Relaxed structures: P63/mmc PdTe(10-10) on Pm-3m NdZn(110)

3 cells of PdTe(10-10) on 4 of NdZn(110), with [1-21-3] along [001]; the film is strained by +4.5% and +1.1% in the plane and −3.8% along its normal. The learned potential PET-MAD placed the film on the substrate, for up to three pairs of terminations. DFT then relaxed up to 6 Å on each side of the interface, with the rest of the substrate held and the rest of the film rigid, and the same atoms of each slab alone.

The interface (20 Nd, 24 Pd, 24 Te and 20 Zn atoms), relaxed in r2SCAN+rVV10:
88
Lattice="7.3038 0 0 0 10.3292 0 0 0 40.32" pbc="T T F"
Nd 0 5.149 7.316
Nd 3.652 5.149 7.316
Nd 0 10.313 7.316
Nd 3.652 10.313 7.316
Zn 1.83 2.565 7.599
Zn 5.482 2.565 7.599
Zn 1.83 7.73 7.599
Zn 5.482 7.73 7.599
Zn 1.833 0.005 9.862
Zn 5.485 0.005 9.862
Zn 1.833 5.169 9.862
Zn 5.485 5.169 9.862
Nd 3.651 2.583 10.159
Nd 7.303 2.583 10.159
Nd 3.651 7.747 10.159
Nd 7.303 7.747 10.159
Nd 0 0 12.74
Nd 3.652 0 12.74
Zn 1.826 2.582 12.74
Zn 5.478 2.582 12.74
Nd 0 5.165 12.74
Nd 3.652 5.165 12.74
Zn 1.826 7.747 12.74
Zn 5.478 7.747 12.74
Nd 3.714 8.24 15.129
Zn 2.033 5.553 15.284
Nd 3.52 2.351 15.398
Nd 7.165 3.127 15.367
Nd 6.999 7.561 15.568
Zn 5.853 0.216 15.732
Zn 4.762 5.285 15.718
Zn 1.327 10.301 15.937
Zn 2.051 7.917 17.252
Zn 1.099 1.915 17.635
Zn 5.714 1.92 17.663
Zn 4.618 7.276 17.823
Nd 2.864 4.684 18.133
Nd 3.522 10.254 18.524
Te 0.183 6.849 18.708
Nd 6.705 4.01 19.594
Pd 2.557 7.671 19.698
Pd 4.689 2.086 20.03
Nd 7.077 9.839 20.01
Te 1.94 2.205 20.17
Te 4.394 5.954 20.565
Pd 4.625 8.648 21.218
Pd 6.875 6.95 21.435
Pd 6.986 1.875 21.7
Pd 2.167 5.81 22.027
Te 1.692 8.542 22.128
Te 4.773 0.688 22.366
Te 7.232 4.516 22.698
Te 5.725 7.842 23.809
Te 0.972 0.998 23.924
Te 3.418 4.383 23.86
Pd 5.815 0.068 24.944
Pd 3.424 1.754 24.892
Pd 5.818 5.285 24.899
Pd 3.333 6.95 24.905
Pd 0.971 8.691 24.93
Pd 0.985 3.511 25.015
Te 5.841 2.65 26.064
Te 0.972 6.093 26.064
Te 3.406 9.536 26.064
Te 2.188 2.65 27.27
Te 4.622 6.093 27.27
Te 7.057 9.536 27.27
Pd 2.168 0.082 28.395
Pd 7.065 1.781 28.397
Pd 4.602 3.525 28.395
Pd 2.196 5.224 28.397
Pd 7.037 6.968 28.395
Pd 4.631 8.667 28.397
Te 4.616 0.929 29.455
Te 7.051 4.372 29.455
Te 2.182 7.816 29.455
Te 0.96 0.93 30.849
Te 3.395 4.373 30.849
Te 5.829 7.816 30.849
Pd 5.801 0.089 31.774
Pd 3.422 1.773 31.768
Pd 0.932 3.532 31.774
Pd 5.857 5.216 31.768
Pd 3.367 6.975 31.774
Pd 0.987 8.659 31.768
Te 5.831 2.651 32.912
Te 0.962 6.095 32.912
Te 3.396 9.538 32.912

The strained slab of P63/mmc PdTe(10-10) alone (24 Pd and 24 Te atoms), relaxed in r2SCAN+rVV10:
48
Lattice="7.3038 0 0 0 10.3292 0 0 0 25.6" pbc="T T F"
Te 2.219 2.637 6.554
Te 4.654 6.08 6.554
Te 7.088 9.523 6.554
Pd 2.22 0.107 7.668
Pd 7.088 1.724 7.669
Pd 4.655 3.55 7.668
Pd 2.219 5.167 7.669
Pd 7.089 6.993 7.668
Pd 4.654 8.61 7.669
Te 4.654 0.915 8.595
Te 7.089 4.359 8.595
Te 2.22 7.801 8.595
Te 1.004 0.917 10
Te 3.439 4.36 10
Te 5.874 7.803 10
Pd 5.861 0.052 11.028
Pd 3.453 1.782 11.029
Pd 0.992 3.495 11.028
Pd 5.888 5.225 11.029
Pd 3.426 6.938 11.028
Pd 1.018 8.668 11.029
Te 5.875 2.638 12.197
Te 1.006 6.081 12.197
Te 3.44 9.524 12.197
Te 2.222 2.638 13.403
Te 4.657 6.081 13.403
Te 7.091 9.524 13.403
Pd 2.202 0.069 14.528
Pd 7.1 1.769 14.53
Pd 4.636 3.512 14.528
Pd 2.23 5.212 14.53
Pd 7.071 6.956 14.528
Pd 4.665 8.655 14.53
Te 4.651 0.917 15.588
Te 7.085 4.36 15.588
Te 2.216 7.803 15.588
Te 0.994 0.918 16.982
Te 3.429 4.361 16.982
Te 5.864 7.804 16.982
Pd 5.836 0.077 17.907
Pd 3.456 1.761 17.901
Pd 0.966 3.52 17.907
Pd 5.891 5.204 17.901
Pd 3.401 6.963 17.907
Pd 1.022 8.647 17.901
Te 5.865 2.639 19.045
Te 0.996 6.082 19.045
Te 3.431 9.525 19.045
